Relaxed structures from a DFT study of these cases:
- tricarbonyl(cycloheptatriene)molybdenum adsorbed on a full inhibitor layer of acetylacetone (enol) (bound by Hacac + NH2* → C5H7O2* + NH3; 3.4 per nm²) on amorphous Si3N4 with 4.3 NH2 and 4.3 NH per nm²
- the reaction [C5H7O2]* + Mo(cht)(CO)3 → [C5H7O2]Mo(cht)(CO)2* + CO (Mo(cht)(CO)3 = tricarbonyl(cycloheptatriene)molybdenum) at a full inhibitor layer of acetylacetone (enol) (bound by Hacac + NH2* → C5H7O2* + NH3; 3.4 per nm²) on amorphous Si3N4 with 4.3 NH2 and 4.3 NH per nm²
- the reaction Mo(cht)(CO)3 → Mo(cht)(CO)2* + CO (Mo(cht)(CO)3 = tricarbonyl(cycloheptatriene)molybdenum) at a full inhibitor layer of acetylacetone (enol) (bound by Hacac + NH2* → C5H7O2* + NH3; 3.4 per nm²) on amorphous Si3N4 with 4.3 NH2 and 4.3 NH per nm²
- tricarbonyl(cycloheptatriene)molybdenum adsorbed on a full inhibitor layer of acetylacetone (enol) (bound by Hacac + NH2* → C5H7O2* + NH3; 3.4 per nm²), less one molecule per cell, on amorphous Si3N4 with 4.3 NH2 and 4.3 NH per nm²
- the reaction [C5H7O2]* + Mo(cht)(CO)3 → [C5H7O2]Mo(cht)(CO)2* + CO (Mo(cht)(CO)3 = tricarbonyl(cycloheptatriene)molybdenum) at a full inhibitor layer of acetylacetone (enol) (bound by Hacac + NH2* → C5H7O2* + NH3; 3.4 per nm²), less one molecule per cell, on amorphous Si3N4 with 4.3 NH2 and 4.3 NH per nm²
- the reaction Mo(cht)(CO)3 → Mo(cht)(CO)2* + CO (Mo(cht)(CO)3 = tricarbonyl(cycloheptatriene)molybdenum) at a full inhibitor layer of acetylacetone (enol) (bound by Hacac + NH2* → C5H7O2* + NH3; 3.4 per nm²), less one molecule per cell, on amorphous Si3N4 with 4.3 NH2 and 4.3 NH per nm²

They can include metastable forms and reference structures, such as a clean host or a free molecule. Learned potentials proposed many of the starting structures, and made any amorphous part.

A slab (C25H51MoN43O9Si31), relaxed in r2SCAN+rVV10 with the first 39 atoms held:
160
Lattice="10.7284 0 0 0.5929 10.8538 0 0 0 30" pbc="T T F"
H 2.188 4.547 6
H 5.754 2.33 6.18
H 10.494 4.261 6.169
H 3.997 7.335 6.398
H 6.981 8.052 6.418
H 3.483 2.948 6.589
H 6.258 10.457 6.727
H 5.228 4.859 6.786
Si 1.007 4.577 6.898
H 1.956 8.568 7.009
H 10.335 1.802 7.178
N 3.734 6.919 7.282
Si 5.192 1.868 7.478
N 3.711 2.662 7.536
N 8.811 6.255 7.483
H 2.967 10.382 7.474
N 5.474 0.144 7.553
H 8.732 0.884 7.606
H 11.187 8.916 7.608
N 0.959 6.191 7.706
Si 7.428 7.49 7.714
N 8.138 0.096 7.828
Si 4.791 5.75 7.882
Si 2.231 7.385 7.867
N 10.335 8.554 8.019
N 1.193 3.546 8.275
Si 10.277 6.88 8.401
N 3.258 10.443 8.433
Si 10.619 2.415 8.501
N 6.178 6.616 8.522
Si 6.697 0.455 8.707
N 6.376 2.136 8.839
Si 2.889 3.427 8.774
Si 9.291 9.658 8.783
Si 8.696 4.95 8.914
N 7.897 8.588 8.904
N 9.094 3.269 8.985
N 3.942 4.813 9.137
N 2.371 7.853 9.543
Si 2.257 0.796 9.611
N 0.535 1.131 9.556
Si 3.487 9.263 9.633
Si 7.501 3.026 9.84
N 9.795 5.964 9.789
N 7.275 4.739 9.895
N 3.063 2.266 10.001
N 4.987 8.64 10.012
Si 6.646 8.919 10.04
Si 6.426 6.199 10.215
N 7.106 10.532 10.348
N 9.649 10.506 10.324
Si 3.932 5.097 10.825
N 3.426 10.567 10.799
Si 10.531 0.256 10.899
Si 1.963 7.076 11.108
N 7.053 7.585 11.089
N 5.013 6.294 11.238
N 2.311 5.346 11.315
N 7.804 2.452 11.454
Si 10.024 5.759 11.454
Si 8.424 10.342 11.522
Si 3.666 2.448 11.616
N 4.648 3.787 11.578
Si 4.703 7.954 11.623
N 0.97 9.686 11.644
N 11.102 7.062 11.739
N 10.518 4.123 11.812
N 3.038 7.991 12.14
N 4.747 1.27 12.237
Si 4.393 10.698 12.244
N 10.503 1.363 12.259
Si 9.442 2.77 12.292
Si 1.432 4.237 12.348
H 5.157 3.984 12.439
Si 10.645 8.569 12.442
N 8.957 8.864 12.395
Si 6.464 1.78 12.545
N 8.723 6.036 12.539
Si 7.915 7.515 12.532
N 2.224 2.708 12.593
N 5.292 9.277 12.599
N 7.396 0.398 12.911
Si 2.155 9.345 12.874
Si 1.286 1.369 13.198
H 8.544 5.316 13.231
N 2.957 10.828 13.301
H 5.239 9.039 13.596
H 3.723 6.07 13.713
H 7.806 10.68 13.725
N 6.211 2.944 13.777
N 9.056 3.192 13.914
O 1.248 4.877 13.898
O 6.957 7.556 13.915
N 0.879 8.763 13.891
H 7.033 3.422 14.128
H 3.854 4.341 14.066
H 9.765 3.712 14.433
H 8.755 2.418 14.494
H 5.564 2.7 14.513
C 3.552 5.307 14.475
H 1.016 8.052 14.6
O 0.784 1.591 14.77
C 2.114 5.246 14.84
H 10.162 10.83 14.826
O 4.348 8.28 15.015
H 9.323 8.324 14.982
H 3.455 1.617 15.128
H 9.123 6.587 15.215
C 7.304 7.7 15.201
H 4.169 5.532 15.341
C 8.749 7.566 15.522
C 1.502 1.193 15.846
C 9.34 0.079 15.887
O 6.1 0.624 15.984
C 2.832 1.839 16
H 9.168 1.142 16.077
H 2.706 2.924 16.058
O 10.184 4.771 16.113
C 1.697 5.555 16.099
C 4.96 8.161 16.077
H 9.037 10.368 16.136
C 6.39 7.943 16.182
H 8.941 7.703 16.584
C 1.031 0.284 16.73
C 0.381 5.377 16.663
C 11.074 10.44 16.735
H 2.462 5.925 16.767
H 3.339 1.488 16.895
C 6.206 1.187 16.989
H 6.801 7.985 17.184
H 3.158 8.441 17.204
H 8.908 3.478 17.448
C 4.212 8.24 17.386
H 1.693 0.01 17.543
O 10.902 9.492 17.504
O 4.34 4.327 17.806
H 4.322 7.299 17.935
C 10.919 5.983 18.033
H 11.016 7.073 17.968
H 4.631 9.027 18.019
C 5.067 3.482 18.117
H 10.067 1.537 18.261
C 8.611 3.09 18.418
H 9.94 5.725 18.43
Mo 6.305 2.094 18.744
H 0.971 5.637 18.716
H 7.492 4.843 18.794
H 9.125 10.7 18.948
C 9.357 1.916 18.992
C 4.71 1.065 19.213
C 7.782 3.874 19.188
C 8.379 0.834 19.37
O 3.742 0.489 19.487
H 9.938 2.225 19.87
C 7.499 0.968 20.422
C 7.161 3.501 20.431
H 7.029 0.076 20.82
H 6.612 4.283 20.943
C 7.03 2.212 20.973
H 6.397 2.135 21.849

A slab (C15H43N43O6Si31), relaxed in r2SCAN+rVV10 with the first 39 atoms held:
138
Lattice="10.7284 0 0 0.5929 10.8538 0 0 0 27.5" pbc="T T F"
H 2.188 4.547 6
H 5.754 2.33 6.18
H 10.494 4.261 6.169
H 3.997 7.335 6.398
H 6.981 8.052 6.417
H 3.483 2.948 6.589
H 6.258 10.457 6.727
H 5.228 4.859 6.786
Si 1.007 4.577 6.898
H 1.956 8.568 7.009
H 10.335 1.802 7.178
N 3.734 6.919 7.282
Si 5.192 1.868 7.478
N 3.711 2.662 7.536
N 8.811 6.255 7.483
H 2.967 10.382 7.474
N 5.474 0.144 7.553
H 8.732 0.884 7.605
H 11.187 8.916 7.608
N 0.959 6.191 7.706
Si 7.428 7.49 7.714
N 8.138 0.096 7.828
Si 4.791 5.75 7.882
Si 2.231 7.385 7.867
N 10.335 8.554 8.019
N 1.193 3.546 8.275
Si 10.277 6.88 8.401
N 3.258 10.443 8.433
Si 10.619 2.415 8.501
N 6.178 6.616 8.522
Si 6.697 0.455 8.707
N 6.376 2.136 8.839
Si 2.889 3.427 8.774
Si 9.291 9.658 8.783
Si 8.696 4.95 8.914
N 7.897 8.588 8.904
N 9.094 3.269 8.985
N 3.942 4.813 9.137
N 2.371 7.853 9.543
Si 2.257 0.797 9.61
N 0.536 1.132 9.556
Si 3.485 9.263 9.632
Si 7.501 3.026 9.841
N 9.794 5.966 9.79
N 7.275 4.738 9.894
N 3.065 2.266 10.002
N 4.986 8.641 10.011
Si 6.645 8.918 10.039
Si 6.426 6.198 10.215
N 7.106 10.53 10.346
N 9.652 10.51 10.321
Si 3.931 5.097 10.825
N 3.423 10.567 10.799
Si 10.535 0.257 10.901
Si 1.961 7.078 11.11
N 7.052 7.585 11.088
N 5.013 6.294 11.238
N 2.312 5.347 11.315
N 7.802 2.45 11.454
Si 10.022 5.76 11.456
Si 8.427 10.34 11.515
Si 3.666 2.449 11.617
N 4.651 3.787 11.58
Si 4.7 7.954 11.621
N 0.972 9.683 11.638
N 11.102 7.062 11.743
N 10.517 4.123 11.811
N 3.036 7.993 12.141
N 4.747 1.268 12.235
Si 4.39 10.698 12.241
N 10.507 1.363 12.263
Si 9.444 2.77 12.296
H 5.154 3.993 12.44
Si 1.431 4.24 12.351
Si 10.645 8.572 12.442
N 8.957 8.864 12.387
Si 6.464 1.775 12.544
N 8.718 6.034 12.539
Si 7.914 7.516 12.531
N 2.228 2.712 12.593
N 5.29 9.277 12.598
N 7.4 0.393 12.906
Si 2.153 9.349 12.876
Si 1.288 1.374 13.206
H 8.564 5.332 13.255
N 2.959 10.83 13.302
H 5.22 9.031 13.593
H 7.819 10.663 13.713
N 6.214 2.907 13.803
H 3.706 6.082 13.756
N 9.053 3.183 13.912
O 1.242 4.882 13.896
O 6.957 7.567 13.914
N 0.872 8.781 13.891
H 3.846 4.35 14.092
H 7.026 3.391 14.169
H 9.736 3.731 14.438
H 8.771 2.406 14.496
H 5.517 2.704 14.504
C 3.532 5.31 14.509
H 0.995 8.098 14.628
O 0.809 1.62 14.779
H 9.476 0.1 14.916
C 2.09 5.238 14.859
O 4.324 8.271 14.998
H 9.302 8.461 14.987
H 3.48 1.622 15.116
H 9.149 6.716 15.207
C 7.302 7.776 15.192
H 4.142 5.535 15.381
C 8.748 7.683 15.519
C 1.527 1.219 15.858
C 9.325 0.206 15.993
C 2.871 1.849 15.998
O 10.114 4.813 16.027
H 2.756 2.935 16.056
C 1.648 5.523 16.114
C 4.947 8.205 16.06
H 9.243 1.273 16.211
C 6.383 8.045 16.164
H 9.008 10.541 16.295
C 0.303 5.368 16.632
H 8.935 7.82 16.581
C 1.048 0.322 16.744
C 11.09 10.473 16.738
H 2.396 5.887 16.807
H 3.385 1.492 16.889
H 6.795 8.126 17.162
H 3.137 8.453 17.187
C 4.2 8.297 17.369
O 10.963 9.441 17.391
H 1.712 0.028 17.547
C 10.803 5.936 18.011
H 10.981 7.016 18.001
H 4.351 7.385 17.954
H 4.595 9.117 17.975
H 9.785 5.73 18.334
H 0.782 5.503 18.723

A slab (C15H43N43O6Si31), relaxed in r2SCAN+rVV10 with the first 39 atoms held:
138
Lattice="10.7284 0 0 0.5929 10.8538 0 0 0 27.5" pbc="T T F"
H 2.188 4.547 6
H 5.754 2.33 6.18
H 10.494 4.261 6.169
H 3.997 7.335 6.398
H 6.981 8.052 6.417
H 3.483 2.948 6.589
H 6.258 10.457 6.727
H 5.228 4.859 6.786
Si 1.007 4.577 6.898
H 1.956 8.568 7.009
H 10.335 1.802 7.178
N 3.734 6.919 7.282
Si 5.192 1.868 7.478
N 3.711 2.662 7.536
N 8.811 6.255 7.483
H 2.967 10.382 7.474
N 5.474 0.144 7.553
H 8.732 0.884 7.605
H 11.187 8.916 7.608
N 0.959 6.191 7.706
Si 7.428 7.49 7.714
N 8.138 0.096 7.828
Si 4.791 5.75 7.882
Si 2.231 7.385 7.867
N 10.335 8.554 8.019
N 1.193 3.546 8.275
Si 10.277 6.88 8.401
N 3.258 10.443 8.433
Si 10.619 2.415 8.501
N 6.178 6.616 8.522
Si 6.697 0.455 8.707
N 6.376 2.136 8.839
Si 2.889 3.427 8.774
Si 9.291 9.658 8.783
Si 8.696 4.95 8.914
N 7.897 8.588 8.904
N 9.094 3.269 8.985
N 3.942 4.813 9.137
N 2.371 7.853 9.543
N 0.536 1.125 9.546
Si 2.257 0.796 9.61
Si 3.486 9.263 9.633
Si 7.5 3.029 9.84
N 9.793 5.967 9.79
N 7.274 4.742 9.889
N 3.063 2.267 10.003
N 4.986 8.641 10.016
Si 6.645 8.922 10.042
Si 6.428 6.2 10.213
N 9.653 10.49 10.318
N 7.111 10.533 10.355
Si 3.938 5.092 10.826
N 3.421 10.566 10.803
Si 10.531 0.248 10.887
Si 1.965 7.07 11.107
N 7.052 7.588 11.091
N 5.016 6.291 11.239
N 2.317 5.341 11.314
N 7.797 2.468 11.451
Si 10.024 5.755 11.455
Si 8.432 10.318 11.526
Si 3.672 2.446 11.616
N 4.655 3.785 11.587
Si 4.699 7.949 11.625
N 0.974 9.682 11.643
N 11.109 7.051 11.747
N 10.518 4.121 11.809
N 3.037 7.984 12.142
N 4.751 1.264 12.227
N 10.506 1.361 12.233
Si 4.394 10.698 12.244
Si 9.439 2.763 12.29
Si 1.431 4.235 12.341
H 5.166 3.985 12.445
Si 10.658 8.561 12.444
N 8.978 8.848 12.387
Si 6.475 1.76 12.545
N 8.721 6.029 12.54
Si 7.927 7.516 12.525
N 2.228 2.708 12.594
N 5.281 9.272 12.6
N 7.367 0.352 12.889
Si 2.157 9.345 12.87
Si 1.279 1.369 13.18
H 8.527 5.315 13.233
N 2.953 10.831 13.311
H 5.275 9.044 13.596
H 7.656 0.065 13.814
N 6.231 2.879 13.818
H 3.739 5.984 13.811
N 9.059 3.129 13.919
O 1.251 4.886 13.894
O 6.984 7.572 13.925
N 0.889 8.76 13.896
H 3.847 4.246 14.117
H 7.087 3.281 14.195
H 9.691 3.771 14.394
H 8.968 2.307 14.514
H 5.577 2.607 14.538
C 3.545 5.202 14.551
H 1.037 8.025 14.575
O 0.726 1.66 14.718
C 2.097 5.156 14.878
H 9.323 6.951 14.978
O 4.38 8.18 15.043
H 9.249 8.716 15.118
C 7.356 7.759 15.19
H 4.151 5.403 15.431
H 3.213 1.011 15.534
C 8.815 7.777 15.48
O 8.997 0.572 15.571
C 1.151 1.29 15.92
O 10.048 4.939 15.954
H 2.775 2.641 16.062
C 1.648 5.385 16.147
C 5.017 8.127 16.097
C 2.582 1.577 16.226
C 6.447 7.95 16.193
H 8.999 7.695 16.549
C 9.647 0.338 16.587
C 0.289 5.28 16.629
C 0.304 0.718 16.814
H 2.406 5.643 16.876
H 2.838 1.313 17.25
H 6.868 8.012 17.189
H 3.235 8.501 17.223
C 4.283 8.28 17.414
H 8.566 10.191 17.478
C 9.592 10.445 17.736
H 0.72 0.476 17.784
H 4.368 7.363 18.005
H 4.73 9.08 18.011
H 10.153 9.535 17.966
C 10.823 5.609 18.097
H 9.761 5.615 18.334
H 0.543 6.575 18.345
H 9.013 0.21 18.637
H 0.597 4.857 18.714

A slab (C24H51MoN43O8Si31), relaxed in r2SCAN+rVV10 with the first 39 atoms held:
158
Lattice="10.7284 0 0 0.5929 10.8538 0 0 0 30" pbc="T T F"
H 2.188 4.547 6
H 5.754 2.33 6.18
H 10.494 4.261 6.169
H 3.997 7.335 6.398
H 6.981 8.052 6.417
H 3.483 2.948 6.589
H 6.258 10.457 6.727
H 5.228 4.859 6.786
Si 1.007 4.577 6.898
H 1.956 8.568 7.009
H 10.335 1.802 7.178
N 3.734 6.919 7.282
Si 5.192 1.868 7.478
N 3.711 2.662 7.536
N 8.811 6.255 7.483
H 2.967 10.382 7.474
N 5.474 0.144 7.553
H 8.732 0.884 7.606
H 11.187 8.916 7.608
N 0.959 6.191 7.706
Si 7.428 7.49 7.714
N 8.138 0.096 7.828
Si 4.791 5.75 7.882
Si 2.231 7.385 7.867
N 10.335 8.554 8.019
N 1.193 3.546 8.275
Si 10.277 6.88 8.401
N 3.258 10.443 8.433
Si 10.619 2.415 8.501
N 6.178 6.616 8.522
Si 6.697 0.455 8.707
N 6.376 2.136 8.839
Si 2.889 3.427 8.774
Si 9.291 9.658 8.783
Si 8.696 4.95 8.914
N 7.897 8.588 8.904
N 9.094 3.269 8.985
N 3.942 4.813 9.137
N 2.371 7.853 9.543
Si 2.265 0.801 9.62
N 0.542 1.139 9.558
Si 3.488 9.266 9.637
Si 7.498 3.027 9.848
N 9.796 5.956 9.781
N 7.272 4.739 9.891
N 3.058 2.286 10.031
N 4.987 8.636 10.009
Si 6.643 8.921 10.037
Si 6.424 6.199 10.212
N 7.102 10.534 10.349
N 9.647 10.524 10.315
Si 3.924 5.097 10.813
N 3.451 10.576 10.801
Si 10.532 0.266 10.898
Si 1.963 7.074 11.094
N 7.037 7.587 11.087
N 5.011 6.286 11.237
N 2.307 5.338 11.294
Si 10.027 5.754 11.443
N 7.781 2.469 11.477
Si 8.428 10.34 11.514
N 4.638 3.793 11.61
Si 4.71 7.956 11.621
N 0.976 9.684 11.607
Si 3.64 2.452 11.664
N 11.1 7.06 11.707
N 10.52 4.121 11.819
N 3.04 7.989 12.123
N 4.741 1.284 12.277
N 10.498 1.36 12.267
Si 9.444 2.766 12.31
Si 4.387 10.7 12.272
H 5.092 4.127 12.446
Si 1.428 4.251 12.353
Si 10.645 8.568 12.404
N 8.958 8.856 12.362
N 8.712 6.026 12.508
Si 7.915 7.513 12.52
Si 6.464 1.747 12.575
N 5.283 9.274 12.614
N 2.204 2.715 12.664
N 7.405 0.382 12.907
Si 2.149 9.343 12.851
H 8.58 5.325 13.229
Si 1.254 1.342 13.267
N 2.942 10.822 13.297
H 3.806 6.062 13.438
H 5.248 9.036 13.613
O 1.275 5.032 13.844
N 0.874 8.739 13.838
H 7.937 10.684 13.752
N 9.063 3.232 13.92
O 6.962 7.535 13.898
N 6.292 2.817 13.985
H 6.972 3.579 13.966
H 5.349 3.177 14.078
H 3.798 4.445 14.177
C 3.579 5.505 14.343
H 9.781 3.761 14.414
H 8.732 2.512 14.558
H 1.002 8.033 14.551
C 2.142 5.574 14.694
O 0.641 1.392 14.81
H 9.154 6.533 15.046
H 9.365 8.288 15.019
H 4.197 5.884 15.145
O 4.386 8.219 15.089
C 7.348 7.669 15.182
H 3.069 2.43 15.428
H 1.774 3.628 15.489
C 8.79 7.472 15.463
H 10.94 10.055 15.642
O 4.048 0.144 15.939
C 1.73 6.039 15.909
O 8.481 10.392 15.872
C 7.33 0.556 16.007
C 4.914 0.923 16.009
C 1.164 1.71 16.02
C 2.191 2.765 15.985
O 10.42 4.861 16.055
H 5.981 5.367 16.069
C 5.052 8.2 16.127
H 8.243 4.765 16.236
C 6.478 7.96 16.182
Mo 6.347 2.193 16.261
H 2.477 6.544 16.508
H 8.975 7.476 16.534
C 0.511 5.626 16.567
H 1.513 9.395 16.58
C 6.179 4.54 16.742
C 11.217 9.773 16.654
C 7.56 4.184 16.839
H 4.101 4.274 16.949
H 2.495 3.035 16.992
H 10.548 9.006 17.03
C 0.732 1.231 17.205
H 6.927 8.017 17.166
H 9.186 2.928 17.31
C 5.062 3.916 17.302
H 3.358 8.693 17.345
C 8.143 3.12 17.549
C 4.395 8.391 17.47
C 10.608 0.101 17.563
C 0.348 6.056 18.004
H 4.45 7.46 18.044
H 4.926 9.152 18.044
H 1.123 1.751 18.072
C 5.121 2.743 18.097
H 0.641 7.096 18.155
C 7.467 2.186 18.346
H 4.172 2.254 18.293
H 10.051 5.892 18.329
O 10.009 0.09 18.632
H 1.005 5.443 18.63
H 8.047 1.33 18.667
C 6.215 2.519 19.116
H 5.948 1.659 19.729
H 6.35 3.375 19.79

A slab (C15H43N43O6Si31), relaxed in r2SCAN+rVV10 with the first 39 atoms held:
138
Lattice="10.7284 0 0 0.5929 10.8538 0 0 0 27.5" pbc="T T F"
H 2.188 4.547 6
H 5.754 2.33 6.18
H 10.494 4.261 6.169
H 3.997 7.335 6.398
H 6.981 8.052 6.417
H 3.483 2.948 6.589
H 6.258 10.457 6.727
H 5.228 4.859 6.786
Si 1.007 4.577 6.898
H 1.956 8.568 7.009
H 10.335 1.802 7.178
N 3.734 6.919 7.282
Si 5.192 1.868 7.478
N 3.711 2.662 7.536
N 8.811 6.255 7.483
H 2.967 10.382 7.474
N 5.474 0.144 7.553
H 8.732 0.884 7.605
H 11.187 8.916 7.608
N 0.959 6.191 7.706
Si 7.428 7.49 7.714
N 8.138 0.096 7.828
Si 4.791 5.75 7.882
Si 2.231 7.385 7.867
N 10.335 8.554 8.019
N 1.193 3.546 8.275
Si 10.277 6.88 8.401
N 3.258 10.443 8.433
Si 10.619 2.415 8.501
N 6.178 6.616 8.522
Si 6.697 0.455 8.707
N 6.376 2.136 8.839
Si 2.889 3.427 8.774
Si 9.291 9.658 8.783
Si 8.696 4.95 8.914
N 7.897 8.588 8.904
N 9.094 3.269 8.985
N 3.942 4.813 9.137
N 2.371 7.853 9.543
N 0.546 1.136 9.548
Si 2.265 0.796 9.613
Si 3.49 9.261 9.631
Si 7.498 3.025 9.841
N 9.783 5.975 9.793
N 7.274 4.739 9.893
N 3.068 2.268 10.006
N 4.985 8.626 10.007
Si 6.643 8.921 10.039
Si 6.426 6.197 10.217
N 7.107 10.532 10.338
N 9.652 10.535 10.301
Si 3.936 5.09 10.828
N 3.427 10.561 10.804
Si 10.535 0.265 10.882
Si 1.968 7.076 11.104
N 7.042 7.587 11.098
N 2.316 5.347 11.311
N 5.016 6.286 11.252
N 7.793 2.451 11.453
Si 10.019 5.764 11.452
Si 8.436 10.355 11.5
Si 3.667 2.447 11.624
N 4.649 3.787 11.6
Si 4.716 7.95 11.627
N 0.975 9.683 11.602
N 0.385 7.056 11.745
N 10.506 4.123 11.802
N 3.044 7.998 12.14
N 4.742 1.263 12.233
N 10.503 1.362 12.244
Si 9.429 2.767 12.289
Si 1.423 4.241 12.331
N 8.978 8.87 12.32
Si 4.381 10.706 12.257
Si 10.647 8.579 12.415
H 5.142 3.979 12.47
N 8.705 6.028 12.539
Si 7.95 7.532 12.516
Si 6.464 1.753 12.551
N 2.222 2.719 12.597
N 5.263 9.28 12.597
Si 2.141 9.364 12.843
N 7.401 0.376 12.896
Si 1.273 1.381 13.195
N 2.939 10.838 13.308
H 8.876 5.585 13.437
H 5.784 9.287 13.468
H 7.796 10.653 13.708
N 6.199 2.86 13.833
H 3.55 6.303 13.827
N 9.042 3.122 13.923
O 1.207 4.907 13.859
O 7.144 7.808 13.945
N 0.866 8.794 13.867
H 7.061 3.248 14.21
H 6.309 5.331 14.199
H 3.851 4.621 14.258
H 9.66 3.776 14.393
H 8.934 2.303 14.506
H 5.585 2.513 14.559
C 3.399 5.553 14.61
H 0.961 8.086 14.584
O 0.712 1.662 14.725
C 1.941 5.393 14.846
C 6.637 7.251 15.04
C 6.683 5.774 15.124
O 6.363 10.219 15.147
H 3.065 2.866 15.228
H 7.72 5.449 15.258
O 9.81 5.531 15.442
H 9.6 0.457 15.477
H 3.905 5.884 15.514
H 3.25 1.154 15.559
C 1.292 1.897 15.913
C 2.772 2.071 15.918
H 6.102 5.404 15.966
C 1.36 5.744 16.028
C 6.129 8.028 16.039
H 8.069 1.122 16.149
C 6.08 9.473 16.091
C 10.67 5.693 16.314
C 9.083 0.784 16.376
H 2.023 6.064 16.821
H 3.135 2.305 16.917
H 5.768 7.497 16.911
C 0.535 2.013 17.028
H 9.573 10.767 17.032
C 9.817 1.837 17.178
H 5.328 0.264 17.448
H 4.521 10.031 17.433
C 5.614 10.075 17.395
C 10.247 5.826 17.751
H 9.282 6.33 17.808
H 1.035 2.361 17.924
O 9.217 2.464 18.043
H 10.108 4.812 18.147
H 5.992 9.525 18.257
H 10.984 6.341 18.367

A slab (C25H51MoN43O9Si31), relaxed in r2SCAN+rVV10 with the first 39 atoms held:
160
Lattice="10.7284 0 0 0.5929 10.8538 0 0 0 30" pbc="T T F"
H 2.188 4.547 6
H 5.754 2.33 6.18
H 10.494 4.261 6.169
H 3.997 7.335 6.398
H 6.981 8.052 6.418
H 3.483 2.948 6.589
H 6.258 10.457 6.727
H 5.228 4.859 6.786
Si 1.007 4.577 6.898
H 1.956 8.568 7.009
H 10.335 1.802 7.178
N 3.734 6.919 7.282
Si 5.192 1.868 7.478
N 3.711 2.662 7.536
N 8.811 6.255 7.483
H 2.967 10.382 7.474
N 5.474 0.144 7.553
H 8.732 0.884 7.606
H 11.187 8.916 7.608
N 0.959 6.191 7.706
Si 7.428 7.49 7.714
N 8.138 0.096 7.828
Si 4.791 5.75 7.882
Si 2.231 7.385 7.867
N 10.335 8.554 8.019
N 1.193 3.546 8.275
Si 10.277 6.88 8.401
N 3.258 10.443 8.433
Si 10.619 2.415 8.501
N 6.178 6.616 8.522
Si 6.697 0.455 8.707
N 6.376 2.136 8.839
Si 2.889 3.427 8.774
Si 9.291 9.658 8.783
Si 8.696 4.95 8.914
N 7.897 8.588 8.904
N 9.094 3.269 8.985
N 3.942 4.813 9.137
N 2.371 7.853 9.543
N 0.546 1.137 9.547
Si 2.265 0.796 9.613
Si 3.489 9.26 9.632
Si 7.499 3.025 9.843
N 9.786 5.974 9.792
N 7.274 4.739 9.892
N 3.067 2.269 10.007
N 4.984 8.627 10.006
Si 6.641 8.923 10.037
Si 6.426 6.197 10.217
N 7.105 10.534 10.337
N 9.648 10.537 10.3
Si 3.937 5.088 10.829
N 3.429 10.561 10.805
Si 10.531 0.266 10.877
Si 1.971 7.074 11.105
N 7.033 7.592 11.1
N 2.319 5.345 11.316
N 5.016 6.284 11.25
N 7.797 2.45 11.454
Si 10.025 5.762 11.451
Si 8.434 10.355 11.501
Si 3.667 2.444 11.626
N 4.645 3.785 11.603
Si 4.723 7.949 11.628
N 0.974 9.684 11.593
N 0.388 7.054 11.749
N 10.517 4.123 11.799
N 3.047 7.997 12.139
N 4.744 1.262 12.237
N 10.496 1.361 12.242
Si 9.433 2.773 12.284
Si 1.43 4.236 12.336
N 8.978 8.866 12.316
Si 4.384 10.705 12.259
Si 10.648 8.58 12.41
H 5.139 3.973 12.475
N 8.704 6.026 12.524
Si 7.947 7.529 12.515
Si 6.466 1.754 12.555
N 2.218 2.707 12.598
N 5.264 9.281 12.6
Si 2.143 9.364 12.832
N 7.401 0.374 12.899
Si 1.267 1.371 13.186
N 2.936 10.836 13.306
H 8.783 5.505 13.391
H 5.782 9.285 13.474
H 7.781 10.647 13.705
N 6.214 2.873 13.819
H 3.679 6.158 13.76
N 9.064 3.175 13.91
O 1.234 4.882 13.876
O 7.138 7.792 13.94
N 0.867 8.802 13.863
H 7.065 3.31 14.161
H 6.328 5.32 14.219
H 9.707 3.809 14.38
H 3.84 4.507 14.356
H 8.886 2.383 14.51
H 1.002 8.067 14.545
H 5.627 2.567 14.585
C 3.449 5.497 14.602
O 0.679 1.626 14.728
C 1.977 5.467 14.803
C 6.709 5.764 15.141
C 6.662 7.237 15.051
O 6.396 10.204 15.148
H 3.08 2.759 15.17
H 7.749 5.446 15.27
O 9.849 5.584 15.437
H 3.953 5.875 15.487
H 9.48 0.583 15.572
H 3.199 1.068 15.594
C 1.27 1.898 15.89
C 2.75 2.018 15.902
C 1.391 6.077 15.873
H 6.139 5.394 15.988
C 10.692 6.226 16.068
C 6.176 8.017 16.058
C 6.131 9.459 16.099
H 8.046 1.497 16.165
C 8.985 1.008 16.442
H 10.055 8.205 16.451
H 2.052 6.566 16.577
H 3.123 2.297 16.882
O 5.523 2.965 16.879
H 5.862 7.487 16.948
C 0.532 2.094 17.02
C 10.24 7.295 17.034
H 8.696 0.194 17.115
C 9.85 1.945 17.229
H 4.599 10.116 17.424
C 5.693 10.066 17.41
H 5.487 0.227 17.495
H 9.303 7.001 17.503
C 6.339 2.892 17.712
H 10.994 7.528 17.786
H 1.068 2.492 17.873
O 9.352 2.564 18.2
H 6.004 9.46 18.261
O 7.409 5.922 18.562
C 7.488 4.784 18.815
Mo 7.532 2.907 19.245
O 0.352 4.974 19.213
H 8.126 10.464 19.528
H 4.666 2.486 19.882
H 5.268 0.205 19.997
C 7.371 0.498 20.13
C 10.431 5.123 20.123
H 9.446 0.724 20.345
C 5.648 2.285 20.298
C 5.966 0.822 20.561
C 8.48 1.141 20.619
C 6.208 3.332 21.058
H 5.663 4.264 21.159
C 8.564 2.388 21.321
C 7.546 3.343 21.528
H 5.822 0.577 21.622
H 9.555 2.682 21.646
H 7.874 4.264 21.997
